Relaxed structures from a DFT study of Cl substituting for Al at the coincidence interface of IrAl(110) with Ta-terminated WC-type TaN(0001)

They can include metastable forms and reference structures, such as a clean host or a free molecule. Learned potentials proposed many of the starting structures, and made any amorphous part.

A periodic cell (Al53ClIr54N48Ta64), relaxed in r2SCAN with the first 50 atoms held:
220
Lattice="8.9807 4.2335 0 -8.9807 8.4671 0 -0.5475 1.3397 24.128" pbc="T T T"
Ir -3.8 4.729 0.184
Ir -0.781 4.679 0.174
Ir 2.305 4.663 0.249
Al 0.721 6.828 0.224
Al 3.76 6.801 0.234
Al -5.242 6.853 0.241
Al -2.272 6.851 0.223
Ir -0.743 9.007 0.238
Ir 2.211 8.989 0.209
Al -2.178 2.548 0.258
Al 0.869 2.566 0.292
Al 3.873 2.607 0.28
Ir 5.349 4.683 0.311
Ir 8.356 4.711 0.299
Ir -6.637 8.971 0.268
Ir -3.69 8.994 0.253
Al -2.155 11.092 0.263
Al 0.787 11.089 0.253
N 6.431 4.882 20.532
N 3.621 5.139 20.525
N 0.834 5.423 20.512
N -1.95 5.707 20.502
N -4.744 5.977 20.511
N 5.324 7.54 20.527
N 2.542 7.819 20.501
N -0.244 8.087 20.492
N -3.048 8.346 20.498
N -5.87 8.606 20.514
N 1.433 10.465 20.53
N -1.383 10.711 20.544
N 0.279 13.097 20.529
N 1.943 2.751 20.558
N -0.867 3.027 20.556
N -4.211 10.957 20.553
Ta -1.684 7.385 21.946
Ta 0.398 1.987 22.042
Ta 4.907 4.146 22.007
Ta 2.093 4.402 21.99
Ta -0.686 4.708 21.983
Ta -3.432 4.993 21.979
Ta 6.559 6.486 22.028
Ta 3.816 6.78 21.996
Ta 1.089 7.094 21.966
Ta -4.498 7.653 21.966
Ta -7.346 7.911 21.991
Ta 2.78 9.493 21.986
Ta -0.026 9.739 22.005
Ta -2.857 9.975 22.02
Ta -5.717 10.211 22.03
Ta -1.227 12.38 22.002
Al -2.228 4.69 2.3
Al 0.78 4.693 2.303
Al 0.78 8.937 2.349
Al 3.761 8.929 2.324
Ir -0.695 2.574 2.395
Ir 2.314 2.57 2.424
Al 3.794 4.698 2.352
Al 6.802 4.7 2.392
Ir -6.69 6.831 2.418
Ir -3.71 6.826 2.389
Ir -0.725 6.814 2.362
Ir 2.27 6.815 2.362
Ir 5.275 6.815 2.38
Al -8.164 8.935 2.405
Al -5.174 8.939 2.398
Al -2.195 8.94 2.377
Ir -0.691 11.058 2.445
Ir -3.672 11.044 2.451
Al -2.2 2.579 4.48
Al 0.8 2.578 4.496
Al 3.8 2.578 4.52
Ir -3.701 4.696 4.471
Ir -0.706 4.688 4.455
Ir 2.291 4.692 4.47
Ir 5.288 4.697 4.507
Ir 8.283 4.698 4.522
Al -5.198 6.812 4.508
Al -2.199 6.809 4.478
Al 0.791 6.808 4.463
Al 3.783 6.812 4.47
Ir -6.683 8.93 4.527
Ir -3.687 8.925 4.526
Ir -0.697 8.926 4.505
Ir 2.289 8.93 4.485
Al -2.186 11.045 4.537
Al 0.797 11.046 4.526
Ir -0.699 2.564 6.59
Ir 2.291 2.575 6.606
Al -2.186 4.689 6.572
Al 0.798 4.691 6.575
Al 3.786 4.692 6.601
Al 6.782 4.689 6.63
Ir -6.692 6.818 6.622
Ir -3.686 6.809 6.594
Ir -0.69 6.798 6.562
Ir 2.294 6.8 6.562
Ir 5.291 6.807 6.58
Al -8.19 8.919 6.643
Al -5.195 8.926 6.638
Al -2.181 8.926 6.637
Al 0.805 8.928 6.627
Al 3.789 8.926 6.601
Ir -3.695 11.046 6.635
Ir -0.696 11.051 6.639
Ir -0.678 4.68 8.64
Al -2.186 2.578 8.734
Ir -3.649 4.682 8.662
Ir 2.287 4.69 8.661
Ir 5.274 4.705 8.718
Ir 8.266 4.69 8.738
Al -5.161 6.807 8.736
Al -2.165 6.804 8.711
Al 0.814 6.849 8.725
Al 3.805 6.813 8.706
Ir -6.713 8.932 8.724
Ir -3.708 8.927 8.722
Ir -0.718 8.914 8.683
Ir 2.359 8.918 8.662
Al 0.782 2.572 8.754
Al 3.761 2.572 8.78
Al -2.219 11.03 8.808
Al 0.784 10.988 8.889
Al -2.145 4.718 10.839
Al 0.791 4.706 10.843
Ir -0.672 6.725 10.798
Ir 2.371 6.732 10.803
Ir -3.596 6.793 10.814
Al -2.138 8.902 10.827
Al 3.889 8.945 10.814
Ir -0.735 2.636 10.885
Ir 2.208 2.619 10.904
Al 3.735 4.71 10.852
Al 6.701 4.746 10.889
Ir -6.509 6.885 10.863
Ir 5.299 6.86 10.876
Al -8.237 8.93 10.884
Al -5.182 8.945 10.852
Ir -3.821 11.082 10.935
Ir -0.895 11.161 10.972
Cl 0.996 8.897 11.481
Ta 0.53 2.065 13.246
Ta -3.525 4.946 13.243
Ta 6.675 6.541 13.236
Ta 3.806 6.782 13.209
Ta 0.95 6.994 13.216
Ta -1.869 7.28 13.192
Ta 5.038 4.224 13.276
Ta 2.186 4.472 13.26
Ta -0.666 4.704 13.253
Ta -4.611 7.578 13.25
Ta -7.337 7.896 13.284
Ta 2.646 9.479 13.291
Ta -0.107 9.745 13.333
Ta -2.85 10.02 13.27
Ta -5.637 10.293 13.255
Ta -1.128 12.416 13.303
N 1.991 2.794 14.72
N -0.829 3.038 14.711
N 3.663 5.17 14.734
N 0.834 5.418 14.727
N -1.992 5.674 14.713
N -4.797 5.946 14.733
N 5.325 7.524 14.701
N 2.51 7.788 14.705
N -0.304 8.058 14.707
N -3.094 8.344 14.715
N -5.877 8.621 14.748
N -4.184 11.006 14.73
N 6.485 4.916 14.756
N -8.668 8.889 14.768
N 1.392 10.468 14.774
N -1.396 10.753 14.768
Ta -1.781 7.356 16.15
Ta 0.48 2.077 16.178
Ta 4.97 4.193 16.18
Ta 2.159 4.451 16.168
Ta -0.657 4.711 16.159
Ta -3.465 4.972 16.156
Ta 6.648 6.57 16.17
Ta 3.836 6.829 16.158
Ta 1.025 7.092 16.153
Ta -4.58 7.628 16.168
Ta -7.379 7.899 16.191
Ta 2.711 9.472 16.176
Ta -0.094 9.745 16.19
Ta -2.894 10.012 16.176
Ta -5.693 10.281 16.176
Ta -1.203 12.401 16.198
N 1.967 2.78 17.636
N -0.843 3.042 17.632
N 6.456 4.898 17.644
N 3.648 5.157 17.631
N 0.84 5.42 17.619
N -1.965 5.685 17.611
N -4.767 5.953 17.619
N 5.331 7.538 17.623
N 2.527 7.802 17.615
N -0.277 8.069 17.613
N -3.08 8.338 17.616
N -5.884 8.606 17.632
N -8.693 8.871 17.646
N 1.41 10.458 17.634
N -1.399 10.722 17.642
N -4.204 10.984 17.637
Ta 0.465 2.066 19.098
Ta 4.955 4.178 19.096
Ta 2.147 4.441 19.084
Ta -0.655 4.709 19.075
Ta -3.455 4.978 19.071
Ta 6.638 6.563 19.09
Ta 3.837 6.827 19.076
Ta 1.038 7.096 19.063
Ta -1.762 7.364 19.058
Ta -4.567 7.63 19.072
Ta -7.379 7.894 19.092
Ta 2.726 9.481 19.077
Ta -0.078 9.747 19.084
Ta -2.888 10.008 19.088
Ta -5.701 10.269 19.094
Ta -1.214 12.387 19.101

A periodic cell (Al53ClIr54N48Ta64), relaxed in r2SCAN with the first 50 atoms held:
220
Lattice="8.9807 4.2335 0 -8.9807 8.4671 0 -0.5475 1.3397 24.128" pbc="T T T"
Ir -3.8 4.729 0.184
Ir -0.781 4.679 0.174
Ir 2.305 4.663 0.249
Al 0.721 6.828 0.224
Al 3.76 6.801 0.234
Al -5.242 6.853 0.241
Al -2.272 6.851 0.223
Ir -0.743 9.007 0.238
Ir 2.211 8.989 0.209
Al -2.178 2.548 0.258
Al 0.869 2.566 0.292
Al 3.873 2.607 0.28
Ir 5.349 4.683 0.311
Ir 8.356 4.711 0.299
Ir -6.637 8.971 0.268
Ir -3.69 8.994 0.253
Al -2.155 11.092 0.263
Al 0.787 11.089 0.253
N 6.431 4.882 20.532
N 3.621 5.139 20.525
N 0.834 5.423 20.512
N -1.95 5.707 20.502
N -4.744 5.977 20.511
N 5.324 7.54 20.527
N 2.542 7.819 20.501
N -0.244 8.087 20.492
N -3.048 8.346 20.498
N -5.87 8.606 20.514
N 1.433 10.465 20.53
N -1.383 10.711 20.544
N 0.279 13.097 20.529
N 1.943 2.751 20.558
N -0.867 3.027 20.556
N -4.211 10.957 20.553
Ta -1.684 7.385 21.946
Ta 0.398 1.987 22.042
Ta 4.907 4.146 22.007
Ta 2.093 4.402 21.99
Ta -0.686 4.708 21.983
Ta -3.432 4.993 21.979
Ta 6.559 6.486 22.028
Ta 3.816 6.78 21.996
Ta 1.089 7.094 21.966
Ta -4.498 7.653 21.966
Ta -7.346 7.911 21.991
Ta 2.78 9.493 21.986
Ta -0.026 9.739 22.005
Ta -2.857 9.975 22.02
Ta -5.717 10.211 22.03
Ta -1.227 12.38 22.002
Al -2.236 4.69 2.298
Al 0.771 4.693 2.304
Al 0.768 8.937 2.349
Al 3.751 8.928 2.322
Ir -0.703 2.576 2.397
Ir 2.303 2.571 2.431
Al 3.784 4.698 2.353
Al 6.791 4.701 2.393
Ir -6.703 6.832 2.42
Ir -3.722 6.826 2.386
Ir -0.735 6.814 2.362
Ir 2.26 6.814 2.363
Ir 5.265 6.814 2.379
Al -8.175 8.937 2.409
Al -5.186 8.941 2.399
Al -2.208 8.941 2.377
Ir -0.703 11.06 2.447
Ir -3.686 11.047 2.453
Al -2.218 2.582 4.48
Al 0.781 2.58 4.502
Al 3.78 2.579 4.529
Ir -3.72 4.692 4.462
Ir -0.722 4.692 4.458
Ir 2.272 4.695 4.482
Ir 5.266 4.702 4.51
Ir 8.261 4.702 4.526
Al -5.215 6.811 4.505
Al -2.225 6.807 4.477
Al 0.773 6.809 4.462
Al 3.766 6.813 4.468
Ir -6.705 8.928 4.536
Ir -3.712 8.925 4.526
Ir -0.722 8.924 4.505
Ir 2.266 8.93 4.485
Al -2.213 11.046 4.536
Al 0.77 11.046 4.529
Ir -0.729 2.573 6.598
Ir 2.261 2.575 6.626
Al -2.216 4.695 6.576
Al 0.773 4.692 6.584
Al 3.762 4.695 6.61
Al 6.747 4.689 6.634
Ir -6.725 6.807 6.625
Ir -3.717 6.793 6.585
Ir -0.719 6.801 6.562
Ir 2.274 6.812 6.572
Ir 5.266 6.816 6.585
Al -8.229 8.922 6.641
Al -5.222 8.92 6.647
Al -2.229 8.927 6.635
Al 0.763 8.93 6.622
Al 3.772 8.929 6.588
Ir -3.726 11.052 6.638
Ir -0.742 11.051 6.639
Al -2.225 2.582 8.737
Ir -3.699 4.691 8.668
Ir -0.72 4.691 8.652
Ir 2.263 4.711 8.692
Ir 5.243 4.709 8.714
Ir 8.209 4.686 8.74
Al -2.174 6.843 8.698
Al 0.799 6.813 8.696
Al 3.783 6.818 8.718
Ir -6.779 8.919 8.742
Ir -3.787 8.899 8.681
Ir -0.7 8.918 8.679
Ir 2.298 8.913 8.686
Al 0.742 2.576 8.762
Al 3.733 2.561 8.789
Al -5.251 6.804 8.756
Al 0.724 11.029 8.819
Al -2.279 10.977 8.872
Ir -3.662 6.765 10.728
Al -2.164 4.712 10.846
Ir -0.581 6.725 10.791
Al -5.344 8.932 10.837
Al 0.804 8.898 10.795
Al 3.842 8.95 10.825
Ir -0.768 2.634 10.882
Ir 2.161 2.635 10.908
Al 0.781 4.714 10.857
Al 6.679 4.728 10.894
Al 3.708 4.75 10.876
Ir -6.751 6.757 10.89
Ir 2.341 6.858 10.865
Ir 5.278 6.876 10.87
Al -8.323 8.914 10.898
Ir -3.914 11.181 10.943
Ir -0.823 11.055 10.976
Cl -2.433 8.64 11.431
Ta 0.542 2.069 13.242
Ta -0.667 4.708 13.248
Ta -3.512 4.945 13.242
Ta 6.681 6.537 13.233
Ta 3.824 6.775 13.224
Ta 0.967 7.028 13.212
Ta -4.596 7.582 13.243
Ta 5.038 4.221 13.284
Ta 2.191 4.474 13.261
Ta -1.786 7.272 13.274
Ta -7.317 7.904 13.289
Ta 2.673 9.435 13.262
Ta -0.076 9.757 13.281
Ta -2.844 10.06 13.265
Ta -5.626 10.288 13.252
Ta -1.118 12.429 13.306
N 2.003 2.792 14.714
N -0.819 3.04 14.708
N 3.674 5.169 14.741
N 0.845 5.423 14.728
N -1.976 5.67 14.732
N -4.789 5.941 14.72
N 5.334 7.524 14.699
N 2.513 7.784 14.7
N -0.283 8.058 14.722
N -3.078 8.336 14.721
N -5.86 8.617 14.745
N 1.412 10.463 14.741
N -1.371 10.747 14.743
N -4.168 11.013 14.729
N 6.497 4.913 14.758
N -8.656 8.888 14.76
Ta 0.49 2.076 16.175
Ta 4.98 4.193 16.184
Ta 2.167 4.451 16.167
Ta -0.645 4.708 16.162
Ta -3.458 4.972 16.157
Ta 6.658 6.569 16.169
Ta 3.846 6.828 16.16
Ta 1.036 7.09 16.159
Ta -1.77 7.357 16.166
Ta -4.569 7.628 16.166
Ta -7.369 7.897 16.186
Ta 2.72 9.471 16.166
Ta -0.08 9.742 16.177
Ta -2.88 10.014 16.175
Ta -5.683 10.28 16.175
Ta -1.192 12.399 16.195
N 1.975 2.778 17.634
N -0.836 3.04 17.63
N 6.464 4.897 17.643
N 3.654 5.157 17.632
N 0.847 5.418 17.62
N -1.959 5.685 17.615
N -4.761 5.954 17.615
N 5.338 7.538 17.621
N 2.534 7.803 17.615
N -0.269 8.072 17.615
N -3.075 8.339 17.616
N -5.878 8.605 17.629
N -8.685 8.87 17.642
N 1.416 10.456 17.627
N -1.39 10.721 17.634
N -4.197 10.983 17.636
Ta 0.469 2.065 19.097
Ta 4.958 4.178 19.097
Ta 2.151 4.441 19.085
Ta -0.651 4.708 19.077
Ta -3.452 4.978 19.072
Ta 6.642 6.562 19.091
Ta 3.84 6.827 19.077
Ta 1.042 7.096 19.065
Ta -1.758 7.364 19.061
Ta -4.564 7.629 19.072
Ta -7.375 7.893 19.09
Ta 2.73 9.481 19.075
Ta -0.074 9.747 19.082
Ta -2.884 10.008 19.088
Ta -5.698 10.269 19.093
Ta -1.21 12.386 19.099

A periodic cell (Al53ClIr54N48Ta64), relaxed in r2SCAN with the first 50 atoms held:
220
Lattice="8.9807 4.2335 0 -8.9807 8.4671 0 -0.5475 1.3397 24.128" pbc="T T T"
Ir -3.8 4.729 0.184
Ir -0.781 4.679 0.174
Ir 2.305 4.663 0.249
Al 0.721 6.828 0.224
Al 3.76 6.801 0.234
Al -5.242 6.853 0.241
Al -2.272 6.851 0.223
Ir -0.743 9.007 0.238
Ir 2.211 8.989 0.209
Al -2.178 2.548 0.258
Al 0.869 2.566 0.292
Al 3.873 2.607 0.28
Ir 5.349 4.683 0.311
Ir 8.356 4.711 0.299
Ir -6.637 8.971 0.268
Ir -3.69 8.994 0.253
Al -2.155 11.092 0.263
Al 0.787 11.089 0.253
N 6.431 4.882 20.532
N 3.621 5.139 20.525
N 0.834 5.423 20.512
N -1.95 5.707 20.502
N -4.744 5.977 20.511
N 5.324 7.54 20.527
N 2.542 7.819 20.501
N -0.244 8.087 20.492
N -3.048 8.346 20.498
N -5.87 8.606 20.514
N 1.433 10.465 20.53
N -1.383 10.711 20.544
N 0.279 13.097 20.529
N 1.943 2.751 20.558
N -0.867 3.027 20.556
N -4.211 10.957 20.553
Ta -1.684 7.385 21.946
Ta 0.398 1.987 22.042
Ta 4.907 4.146 22.007
Ta 2.093 4.402 21.99
Ta -0.686 4.708 21.983
Ta -3.432 4.993 21.979
Ta 6.559 6.486 22.028
Ta 3.816 6.78 21.996
Ta 1.089 7.094 21.966
Ta -4.498 7.653 21.966
Ta -7.346 7.911 21.991
Ta 2.78 9.493 21.986
Ta -0.026 9.739 22.005
Ta -2.857 9.975 22.02
Ta -5.717 10.211 22.03
Ta -1.227 12.38 22.002
Al -2.233 4.68 2.293
Al 0.772 4.684 2.301
Al 3.786 4.687 2.349
Al 3.749 8.918 2.317
Ir -0.7 2.561 2.388
Ir 2.308 2.557 2.424
Al 6.794 4.687 2.389
Ir -6.696 6.82 2.42
Ir -3.717 6.816 2.389
Ir -0.735 6.805 2.363
Ir 2.257 6.804 2.363
Ir 5.266 6.801 2.373
Al -8.169 8.922 2.406
Al -5.179 8.926 2.405
Al -2.206 8.928 2.38
Al 0.766 8.925 2.352
Ir -3.683 11.032 2.446
Ir -0.7 11.046 2.439
Ir -3.716 4.671 4.445
Ir -0.72 4.665 4.439
Al -2.21 2.556 4.468
Al 0.789 2.556 4.49
Al 3.787 2.555 4.522
Ir 2.277 4.673 4.468
Ir 5.27 4.67 4.496
Ir 8.266 4.671 4.509
Al -5.198 6.797 4.522
Al -2.219 6.795 4.498
Al 0.761 6.792 4.48
Al 3.766 6.79 4.459
Ir -6.696 8.909 4.532
Ir -3.698 8.913 4.534
Ir -0.724 8.912 4.509
Ir 2.267 8.913 4.477
Al -2.209 11.019 4.534
Al 0.774 11.026 4.521
Al -2.231 4.695 6.528
Ir -0.713 2.519 6.559
Ir 2.275 2.549 6.617
Al 0.797 4.662 6.556
Al 3.769 4.664 6.6
Al 6.757 4.661 6.617
Ir -6.735 6.791 6.619
Ir -3.739 6.777 6.596
Ir -0.691 6.764 6.559
Ir 2.29 6.785 6.564
Ir 5.277 6.763 6.551
Al -8.22 8.897 6.631
Al 0.752 8.894 6.617
Al 3.769 8.903 6.551
Ir -3.715 11.015 6.639
Ir -0.743 11.023 6.631
Al -2.215 8.843 6.72
Al -5.21 8.893 6.653
Ir -0.723 4.577 8.526
Ir -3.751 4.594 8.593
Ir 2.309 8.909 8.649
Al -2.223 2.538 8.72
Al 0.765 2.567 8.743
Ir 2.277 4.699 8.687
Ir 5.252 4.676 8.717
Ir 8.226 4.676 8.736
Al -5.23 6.803 8.734
Al 0.797 6.809 8.712
Al 3.786 6.788 8.694
Ir -6.769 8.914 8.746
Al 3.738 2.547 8.79
Ir -3.789 8.928 8.782
Ir -0.659 8.963 8.76
Al -2.253 10.996 8.81
Al 0.736 11.029 8.789
Cl -1.986 6.357 9.488
Al 0.756 4.816 10.84
Al 3.854 8.899 10.777
Al 1.005 9.004 10.775
Ir -0.736 2.672 10.865
Ir 2.177 2.665 10.913
Al 3.727 4.719 10.866
Al 6.703 4.72 10.883
Ir -6.816 6.838 10.899
Ir -3.934 6.814 10.911
Ir 2.399 6.846 10.851
Ir 5.299 6.833 10.871
Al -2.279 8.915 10.854
Al -8.315 8.959 10.898
Al -5.331 8.962 10.898
Al -2.199 4.625 10.978
Ir -3.829 11.075 10.955
Ir -0.847 11.055 10.967
Ir -0.44 7.189 11.081
Ta 6.69 6.546 13.239
Ta 3.841 6.783 13.228
Ta 2.694 9.467 13.239
Ta -0.098 9.72 13.223
Ta 0.53 2.085 13.253
Ta 5.048 4.244 13.278
Ta 2.191 4.488 13.257
Ta -0.661 4.721 13.254
Ta -3.5 4.956 13.265
Ta 1.018 7.027 13.257
Ta -1.862 7.318 13.259
Ta -4.583 7.659 13.282
Ta -7.32 7.929 13.292
Ta -2.868 10.046 13.28
Ta -5.644 10.323 13.273
Ta -1.117 12.424 13.303
N 1.995 2.808 14.73
N -0.821 3.051 14.717
N 3.676 5.179 14.741
N 0.846 5.434 14.738
N -1.982 5.69 14.731
N -4.786 5.969 14.725
N 5.34 7.534 14.711
N 2.528 7.805 14.704
N -0.293 8.063 14.699
N 1.407 10.465 14.712
N -1.371 10.744 14.726
N -4.174 11.024 14.741
N 6.498 4.922 14.756
N -3.088 8.363 14.75
N -5.876 8.64 14.767
N -8.661 8.898 14.764
Ta 0.486 2.085 16.182
Ta 4.98 4.202 16.184
Ta 2.166 4.462 16.172
Ta -0.648 4.719 16.163
Ta -3.458 4.982 16.163
Ta 6.658 6.577 16.175
Ta 3.847 6.84 16.164
Ta 1.036 7.103 16.161
Ta -1.772 7.368 16.166
Ta -4.575 7.638 16.182
Ta -7.374 7.904 16.186
Ta 2.72 9.484 16.158
Ta -0.08 9.75 16.159
Ta -2.882 10.023 16.181
Ta -5.688 10.292 16.187
Ta -1.192 12.403 16.191
N 1.971 2.786 17.64
N -0.837 3.047 17.634
N 6.464 4.902 17.642
N 3.654 5.164 17.633
N 0.845 5.426 17.622
N -1.959 5.692 17.617
N -4.764 5.959 17.618
N 5.337 7.544 17.625
N 2.535 7.812 17.615
N -0.269 8.081 17.611
N -3.075 8.348 17.623
N -5.883 8.612 17.635
N -8.688 8.874 17.643
N 1.414 10.46 17.621
N -1.388 10.725 17.632
N -4.198 10.991 17.64
Ta 0.468 2.068 19.099
Ta 4.958 4.181 19.098
Ta 2.15 4.445 19.087
Ta -0.652 4.712 19.078
Ta -3.452 4.981 19.073
Ta 6.641 6.565 19.092
Ta 3.84 6.831 19.078
Ta 1.042 7.1 19.065
Ta -1.758 7.368 19.061
Ta -4.565 7.633 19.075
Ta -7.377 7.896 19.09
Ta 2.728 9.485 19.073
Ta -0.074 9.75 19.078
Ta -2.884 10.012 19.09
Ta -5.699 10.273 19.097
Ta -1.21 12.389 19.099

A slab (Al53ClIr54N48Ta64), relaxed in r2SCAN with the first 50 atoms held:
220
Lattice="8.9807 4.2335 0 -8.9807 8.4671 0 0 0 34.85" pbc="T T F"
N -1.95 5.707 13.745
N 2.542 7.819 13.743
N -0.244 8.087 13.735
N -3.048 8.346 13.741
N 0.279 0.396 13.771
N 4.77 2.49 13.796
N 1.943 2.751 13.801
N -0.867 3.027 13.798
N 6.431 4.882 13.774
N 3.621 5.139 13.768
N 0.834 5.423 13.755
N -4.744 5.977 13.754
N 5.324 7.54 13.77
N -5.87 8.606 13.757
N 1.433 10.465 13.773
N -1.383 10.711 13.787
Ta 7.754 3.913 15.245
Ta 4.907 4.146 15.25
Ta 2.093 4.402 15.232
Ta -0.686 4.708 15.226
Ta -3.432 4.993 15.222
Ta 3.816 6.78 15.239
Ta 1.089 7.094 15.209
Ta -1.684 7.385 15.189
Ta -4.498 7.653 15.209
Ta -7.346 7.911 15.234
Ta 2.78 9.493 15.228
Ta -0.026 9.739 15.248
Ta 3.264 1.744 15.273
Ta 0.398 1.987 15.285
Ta 6.559 6.486 15.271
Ta -2.857 9.975 15.262
Ir -1.328 6.019 17.545
Ir 1.797 1.844 17.639
Al -2.725 3.888 17.629
Al 6.279 3.965 17.634
Ir 1.757 6.003 17.62
Ir -4.348 6.069 17.555
Al 3.213 8.14 17.605
Al -5.789 8.193 17.612
Al -2.82 8.19 17.594
Al 0.174 8.168 17.595
Ir -4.238 10.334 17.624
Ir -1.291 10.347 17.609
Ir 1.663 10.329 17.58
Al 0.239 12.428 17.623
Ir -1.173 1.817 17.67
Al 0.322 3.906 17.663
Al 3.326 3.947 17.651
Ir 4.801 6.023 17.682
Cl 0.266 0.436 4.634
Ta 3.299 1.812 6.516
Ta 0.477 2.124 6.499
Ta -2.356 2.348 6.517
Ta 7.719 3.902 6.494
Ta 4.953 4.185 6.515
Ta 2.153 4.451 6.511
Ta -0.651 4.72 6.511
Ta -3.45 4.979 6.502
Ta 3.84 6.83 6.502
Ta 1.041 7.104 6.503
Ta -1.766 7.362 6.498
Ta -4.575 7.625 6.507
Ta -7.344 7.862 6.491
Ta 2.724 9.48 6.509
Ta -0.087 9.726 6.511
Ta -2.895 10.003 6.511
N 0.282 0.398 7.947
N 4.769 2.511 7.987
N 1.967 2.782 7.982
N -0.841 3.048 7.981
N 6.45 4.894 7.981
N 3.648 5.161 7.985
N 0.846 5.427 7.982
N -1.959 5.692 7.979
N -4.762 5.953 7.979
N 5.339 7.537 7.983
N 2.533 7.805 7.979
N -0.273 8.077 7.976
N -3.079 8.334 7.977
N -5.886 8.599 7.977
N 1.412 10.45 7.974
N -1.404 10.714 7.977
Ta 3.277 1.799 9.417
Ta 0.471 2.062 9.411
Ta -2.332 2.325 9.416
Ta 7.771 3.918 9.407
Ta 4.962 4.178 9.42
Ta 2.155 4.445 9.416
Ta -0.647 4.71 9.412
Ta -3.451 4.974 9.408
Ta 3.843 6.825 9.411
Ta 1.039 7.094 9.406
Ta -1.767 7.359 9.403
Ta -4.575 7.621 9.408
Ta -7.385 7.889 9.402
Ta 2.724 9.475 9.409
Ta -0.084 9.744 9.408
Ta -2.894 10.005 9.415
N 0.283 0.393 10.869
N 4.773 2.509 10.876
N 1.962 2.771 10.876
N -0.842 3.035 10.875
N 6.456 4.888 10.876
N 3.648 5.152 10.874
N 0.844 5.42 10.868
N -1.959 5.687 10.862
N -4.761 5.954 10.862
N 5.336 7.535 10.87
N 2.534 7.805 10.863
N -0.269 8.075 10.857
N -3.077 8.337 10.86
N -5.89 8.598 10.866
N 1.413 10.457 10.864
N -1.396 10.719 10.869
Ta 3.278 1.798 12.336
Ta 0.464 2.061 12.338
Ta -2.342 2.325 12.334
Ta 7.767 3.916 12.334
Ta 4.955 4.175 12.337
Ta 2.148 4.438 12.329
Ta -0.653 4.707 12.322
Ta -3.452 4.978 12.318
Ta 3.839 6.826 12.323
Ta 1.041 7.096 12.31
Ta -1.759 7.364 12.304
Ta -4.567 7.629 12.314
Ta -7.38 7.892 12.326
Ta 2.728 9.482 12.317
Ta -0.077 9.748 12.321
Ta -2.888 10.007 12.329
Al -5.768 6.039 19.699
Al -2.776 6.037 19.679
Al 0.229 6.041 19.684
Al 3.244 6.047 19.733
Ir -1.276 8.16 19.733
Ir 1.72 8.16 19.735
Al 0.231 10.279 19.723
Al 0.266 1.817 19.783
Al 3.253 1.819 19.772
Ir -1.245 3.924 19.771
Ir 1.762 3.92 19.798
Ir 4.755 3.926 19.819
Ir 7.739 3.937 19.812
Al 6.252 6.049 19.77
Ir -7.241 8.175 19.785
Ir -4.261 8.171 19.756
Ir 4.726 8.162 19.754
Al -2.749 10.285 19.751
Ir -4.253 6.046 21.839
Ir -1.26 6.049 21.835
Ir 1.737 6.051 21.848
Ir 1.737 10.273 21.848
Ir -1.248 1.818 21.893
Ir 1.747 1.812 21.895
Al -2.752 3.933 21.868
Al 0.246 3.934 21.881
Al 3.245 3.931 21.897
Al 6.239 3.929 21.902
Ir 4.739 6.052 21.879
Al -5.745 8.16 21.879
Al -2.756 8.157 21.863
Al 0.236 8.157 21.852
Al 3.231 8.162 21.857
Ir -4.245 10.272 21.887
Ir -1.253 10.268 21.865
Al 0.248 12.395 21.893
Al 0.246 1.813 24.031
Al 3.223 1.811 24.04
Ir -1.254 3.938 23.961
Ir 1.738 3.936 23.969
Ir 4.736 3.929 23.98
Ir 7.733 3.922 23.976
Al -5.742 6.043 23.986
Al -2.754 6.045 23.981
Al 0.239 6.047 23.981
Al 3.233 6.048 23.99
Al 6.247 6.047 24.035
Ir -7.239 8.153 23.969
Ir -4.248 8.159 23.965
Ir -1.253 8.158 23.956
Ir 1.736 8.163 23.953
Ir 4.733 8.164 23.958
Al -2.747 10.275 24
Al 0.245 10.276 23.992
Ir -4.247 6.044 26.042
Ir -1.253 6.044 26.027
Ir 1.732 6.048 26.03
Ir -1.246 10.275 26.037
Ir 1.739 10.278 26.031
Ir -1.255 1.815 26.078
Ir 1.743 1.809 26.081
Al -2.761 3.929 26.141
Al 0.241 3.897 26.139
Al 3.238 3.926 26.145
Al 6.23 3.932 26.147
Ir 4.715 6.046 26.051
Al -5.733 8.161 26.146
Al -2.744 8.157 26.123
Al 0.243 8.161 26.128
Al 3.23 8.165 26.119
Ir -4.229 10.278 26.057
Al 0.246 12.428 26.146
Ir 4.733 3.929 28.136
Ir 7.733 3.866 28.099
Ir -1.257 3.989 28.095
Ir 1.731 3.991 28.096
Ir -7.235 8.099 28.099
Ir -4.205 8.165 28.124
Ir -1.263 8.159 28.112
Ir 1.751 8.163 28.11
Ir 4.693 8.157 28.121
Al 3.228 1.808 28.281
Al -2.747 6.02 28.331
Al 3.212 6.026 28.341
Al 6.24 6.049 28.278
Al -5.745 6.067 28.333
Al 0.242 6.084 28.323
Al 0.244 10.239 28.328
Al -2.727 10.297 28.346
